Relaxed structures: Sc(0001) on LiCl(001) (rock salt structure)

The metal film is strained to fit the substrate, and the learned potential PET-MAD placed it. DFT then relaxed the substrate's upper half and the film's two nearest planes, with the rest of the film rigid.

The interface (40 Cl, 40 Li and 60 Sc atoms), relaxed in r2SCAN+rVV10:
140
Lattice="3.592 10.776 0 -10.776 3.592 0 0 0 29.5079" pbc="T T F"
Cl -1.797 1.793 5.5
Cl -8.981 5.385 5.5
Cl -5.389 5.385 5.5
Cl -1.797 5.385 5.5
Cl 1.795 5.385 5.5
Cl -5.389 8.977 5.5
Cl -1.797 8.977 5.5
Cl 1.795 8.977 5.5
Cl -5.389 12.569 5.5
Cl -1.797 12.569 5.5
Li -7.186 3.589 5.667
Li -3.594 3.589 5.667
Li -0.002 3.589 5.667
Li -7.186 7.181 5.667
Li -3.594 7.181 5.667
Li -0.002 7.181 5.667
Li -7.186 10.773 5.667
Li -3.594 10.773 5.667
Li -0.002 10.773 5.667
Li 3.59 10.773 5.667
Cl 0 0 8.105
Li -5.388 1.796 8.105
Li -1.796 1.796 8.105
Cl -7.184 3.592 8.105
Cl -3.592 3.592 8.105
Cl 0 3.592 8.105
Li -8.98 5.388 8.105
Li -5.388 5.388 8.105
Li -1.796 5.388 8.105
Li 1.796 5.388 8.105
Cl -7.184 7.184 8.105
Cl -3.592 7.184 8.105
Cl 0 7.184 8.105
Li -5.388 8.98 8.105
Li -1.796 8.98 8.105
Li 1.796 8.98 8.105
Cl -7.184 10.776 8.105
Cl -3.592 10.776 8.105
Cl 0 10.776 8.105
Li -5.388 12.572 8.105
Li -10.76 3.592 10.51
Li 0.002 3.589 10.617
Li -7.141 7.153 10.616
Li -3.566 7.163 10.603
Li -0.02 7.165 10.596
Cl -8.983 8.948 10.643
Cl -5.391 8.972 10.585
Cl -1.754 8.986 10.624
Cl 1.833 9.012 10.626
Li -7.164 10.768 10.579
Li -3.551 10.77 10.577
Cl -5.405 12.631 10.65
Cl -1.738 1.757 10.71
Li -3.635 3.547 10.745
Li -7.129 3.613 10.713
Cl -1.777 5.321 10.677
Cl -9.022 5.399 10.677
Cl -5.366 5.379 10.655
Li -0.014 10.794 10.7
Cl -1.792 12.558 10.673
Li 1.794 8.849 13.041
Cl -3.658 10.733 13.032
Li -8.928 5.494 13.142
Cl -3.512 7.202 13.071
Cl 0.043 7.175 13.08
Li -5.392 8.937 13.068
Cl -7.176 10.806 13.066
Li -5.294 12.515 13.132
Li -1.785 1.798 13.202
Cl -7.226 3.714 13.214
Li -1.829 5.397 13.238
Cl -7.121 7.214 13.204
Li -8.91 9.037 13.169
Cl -3.569 3.462 13.272
Li -1.746 9.029 13.276
Cl 0.15 10.726 13.325
Li -5.283 5.406 13.401
Cl 0.052 3.503 13.459
Li -1.988 12.51 13.542
Cl -7.168 14.277 13.753
Sc -4.204 10.424 15.686
Sc 0.173 7.257 15.78
Sc -3.039 7.373 15.753
Sc -7.338 10.616 15.775
Sc 1.76 10.2 15.939
Sc -0.049 1.834 16.001
Sc -3.424 2.073 15.994
Sc -7.513 4.972 16.042
Sc -6.113 7.725 16.01
Sc -9.139 8.062 16.21
Sc -5.935 13.407 16.167
Sc -1.477 4.683 16.362
Sc -1.357 10.047 16.395
Sc -4.598 4.917 16.565
Sc -2.82 12.882 16.656
Sc 1.957 8.207 18.427
Sc -4.255 8.624 18.451
Sc -5.669 11.509 18.522
Sc -9.139 6.251 18.632
Sc 0.387 11.031 18.643
Sc -0.094 0.044 18.663
Sc -1.485 2.88 18.698
Sc -7.402 8.947 18.685
Sc -7.76 3.432 18.849
Sc 0.278 5.526 18.759
Sc -2.887 5.793 18.838
Sc -6.056 6.061 18.834
Sc -1.143 8.284 18.787
Sc -4.582 3.108 18.907
Sc -2.671 11.168 18.999
Sc 0.024 1.818 21.44
Sc -3.089 2.057 21.44
Sc -6.202 2.297 21.44
Sc -1.413 4.691 21.44
Sc -4.526 4.931 21.44
Sc -7.639 5.17 21.44
Sc 0.263 7.326 21.44
Sc -2.85 7.565 21.44
Sc -5.963 7.804 21.44
Sc -9.076 8.044 21.44
Sc 1.939 9.96 21.44
Sc -1.174 10.199 21.44
Sc -4.287 10.438 21.44
Sc -7.4 10.678 21.44
Sc -5.723 13.312 21.44
Sc -1.493 2.856 24.032
Sc -4.606 3.095 24.032
Sc -7.719 3.334 24.032
Sc 0.183 5.49 24.032
Sc -2.93 5.729 24.032
Sc -6.043 5.969 24.032
Sc -9.156 6.208 24.032
Sc 1.86 8.124 24.032
Sc -1.253 8.363 24.032
Sc -4.367 8.603 24.032
Sc -7.48 8.842 24.032
Sc 3.536 10.758 24.032
Sc 0.423 10.997 24.032
Sc -2.69 11.237 24.032
Sc -5.803 11.476 24.032

The strained film alone (60 Sc atoms), relaxed in r2SCAN+rVV10:
60
Lattice="3.592 10.776 0 -10.776 3.592 0 0 0 29.5079" pbc="T T F"
Sc -3.104 2.049 15.989
Sc -7.673 5.146 16.01
Sc -2.874 7.548 16.011
Sc -9.109 8.042 16.005
Sc 1.921 9.929 16.028
Sc -4.324 10.426 16.007
Sc -5.765 13.301 16.041
Sc -0.012 1.806 16.115
Sc -6.226 2.279 16.148
Sc -1.438 4.681 16.066
Sc -4.559 4.93 16.064
Sc 0.23 7.324 16.082
Sc -6.001 7.79 16.097
Sc -1.208 10.187 16.128
Sc -7.432 10.657 16.125
Sc -1.455 2.877 18.715
Sc -4.56 3.109 18.7
Sc -7.682 3.359 18.711
Sc 0.226 5.503 18.706
Sc -2.893 5.753 18.701
Sc -6.002 5.977 18.709
Sc -9.113 6.229 18.692
Sc 1.897 8.145 18.724
Sc -1.218 8.38 18.723
Sc -4.33 8.619 18.688
Sc -7.44 8.857 18.735
Sc 3.574 10.776 18.726
Sc 0.468 11.018 18.693
Sc -2.656 11.255 18.735
Sc -5.762 11.493 18.7
Sc 0.024 1.818 21.44
Sc -3.089 2.057 21.44
Sc -6.202 2.297 21.44
Sc -1.413 4.691 21.44
Sc -4.526 4.931 21.44
Sc -7.639 5.17 21.44
Sc 0.263 7.326 21.44
Sc -2.85 7.565 21.44
Sc -5.963 7.804 21.44
Sc -9.076 8.044 21.44
Sc 1.939 9.96 21.44
Sc -1.174 10.199 21.44
Sc -4.287 10.438 21.44
Sc -7.4 10.678 21.44
Sc -5.723 13.312 21.44
Sc -1.493 2.856 24.032
Sc -4.606 3.095 24.032
Sc -7.719 3.334 24.032
Sc 0.183 5.49 24.032
Sc -2.93 5.729 24.032
Sc -6.043 5.969 24.032
Sc -9.156 6.208 24.032
Sc 1.86 8.124 24.032
Sc -1.253 8.363 24.032
Sc -4.367 8.603 24.032
Sc -7.48 8.842 24.032
Sc 3.536 10.758 24.032
Sc 0.423 10.997 24.032
Sc -2.69 11.237 24.032
Sc -5.803 11.476 24.032

The substrate's slab alone (40 Cl and 40 Li atoms), relaxed in r2SCAN+rVV10:
80
Lattice="3.592 10.776 0 -10.776 3.592 0 0 0 29.5079" pbc="T T F"
Cl -1.797 1.793 5.5
Cl -8.981 5.385 5.5
Cl -5.389 5.385 5.5
Cl -1.797 5.385 5.5
Cl 1.795 5.385 5.5
Cl -5.389 8.977 5.5
Cl -1.797 8.977 5.5
Cl 1.795 8.977 5.5
Cl -5.389 12.569 5.5
Cl -1.797 12.569 5.5
Li -7.186 3.589 5.667
Li -3.594 3.589 5.667
Li -0.002 3.589 5.667
Li -7.186 7.181 5.667
Li -3.594 7.181 5.667
Li -0.002 7.181 5.667
Li -7.186 10.773 5.667
Li -3.594 10.773 5.667
Li -0.002 10.773 5.667
Li 3.59 10.773 5.667
Cl 0 0 8.105
Li -5.388 1.796 8.105
Li -1.796 1.796 8.105
Cl -7.184 3.592 8.105
Cl -3.592 3.592 8.105
Cl 0 3.592 8.105
Li -8.98 5.388 8.105
Li -5.388 5.388 8.105
Li -1.796 5.388 8.105
Li 1.796 5.388 8.105
Cl -7.184 7.184 8.105
Cl -3.592 7.184 8.105
Cl 0 7.184 8.105
Li -5.388 8.98 8.105
Li -1.796 8.98 8.105
Li 1.796 8.98 8.105
Cl -7.184 10.776 8.105
Cl -3.592 10.776 8.105
Cl 0 10.776 8.105
Li -5.388 12.572 8.105
Cl -1.802 1.792 10.638
Cl -8.985 5.385 10.638
Cl -5.394 5.385 10.638
Cl -1.801 5.385 10.638
Cl 1.79 5.385 10.638
Cl -5.394 8.976 10.638
Cl -1.802 8.977 10.638
Cl 1.79 8.977 10.638
Cl -5.394 12.569 10.638
Cl -1.802 12.568 10.638
Li -7.19 3.588 10.696
Li -3.598 3.588 10.696
Li -0.006 3.588 10.696
Li -7.19 7.18 10.696
Li -3.598 7.18 10.696
Li -0.006 7.18 10.696
Li -7.19 10.772 10.696
Li -3.598 10.772 10.696
Li -0.006 10.772 10.696
Li 3.586 10.772 10.696
Li -1.799 1.793 13.073
Li -8.983 5.385 13.073
Li -5.391 5.385 13.073
Li -1.799 5.385 13.073
Li 1.792 5.385 13.073
Li -5.391 8.977 13.073
Li -1.799 8.977 13.073
Li 1.792 8.977 13.073
Li -5.391 12.569 13.073
Li -1.799 12.569 13.073
Cl -7.191 3.588 13.239
Cl -3.599 3.588 13.239
Cl -0.007 3.588 13.239
Cl -7.191 7.18 13.239
Cl -3.599 7.18 13.239
Cl -0.007 7.18 13.239
Cl -7.191 10.772 13.239
Cl -3.599 10.772 13.239
Cl -0.007 10.772 13.239
Cl 3.585 10.772 13.239

The strained film alone (60 Sc atoms), relaxed in r2SCAN+rVV10:
60
Lattice="3.592 10.776 0 -10.776 3.592 0 0 0 29.5079" pbc="T T F"
Sc 0.316 1.523 15.337
Sc -2.797 1.762 15.337
Sc -5.91 2.001 15.337
Sc -1.12 4.396 15.337
Sc -4.233 4.636 15.337
Sc -7.346 4.875 15.337
Sc 0.556 7.03 15.337
Sc -2.557 7.27 15.337
Sc -5.67 7.509 15.337
Sc -8.783 7.749 15.337
Sc 2.232 9.664 15.337
Sc -0.881 9.904 15.337
Sc -3.994 10.143 15.337
Sc -7.107 10.383 15.337
Sc -5.431 13.017 15.337
Sc -1.141 2.595 17.989
Sc -4.255 2.834 17.989
Sc -7.368 3.074 17.989
Sc 0.535 5.229 17.989
Sc -2.578 5.468 17.989
Sc -5.691 5.708 17.989
Sc -8.804 5.947 17.989
Sc 2.211 7.863 17.989
Sc -0.902 8.102 17.989
Sc -4.015 8.342 17.989
Sc -7.128 8.581 17.989
Sc 0.774 10.737 17.989
Sc -2.339 10.976 17.989
Sc -5.452 11.216 17.989
Sc -6.889 14.089 17.989
Sc 0.359 1.55 20.7
Sc -2.754 1.789 20.7
Sc -5.867 2.029 20.7
Sc -1.078 4.423 20.7
Sc -4.191 4.663 20.7
Sc -7.304 4.902 20.7
Sc 0.598 7.058 20.7
Sc -2.515 7.297 20.7
Sc -5.628 7.537 20.7
Sc -8.741 7.776 20.7
Sc 2.275 9.692 20.7
Sc -0.838 9.931 20.7
Sc -3.951 10.171 20.7
Sc -7.065 10.41 20.7
Sc -5.388 13.044 20.7
Sc -1.158 2.588 23.292
Sc -4.271 2.827 23.292
Sc -7.384 3.067 23.292
Sc 0.518 5.222 23.292
Sc -2.595 5.461 23.292
Sc -5.708 5.701 23.292
Sc -8.821 5.94 23.292
Sc 2.195 7.856 23.292
Sc -0.918 8.095 23.292
Sc -4.031 8.335 23.292
Sc -7.144 8.574 23.292
Sc 0.758 10.729 23.292
Sc -2.355 10.969 23.292
Sc -5.468 11.208 23.292
Sc -6.905 14.082 23.292
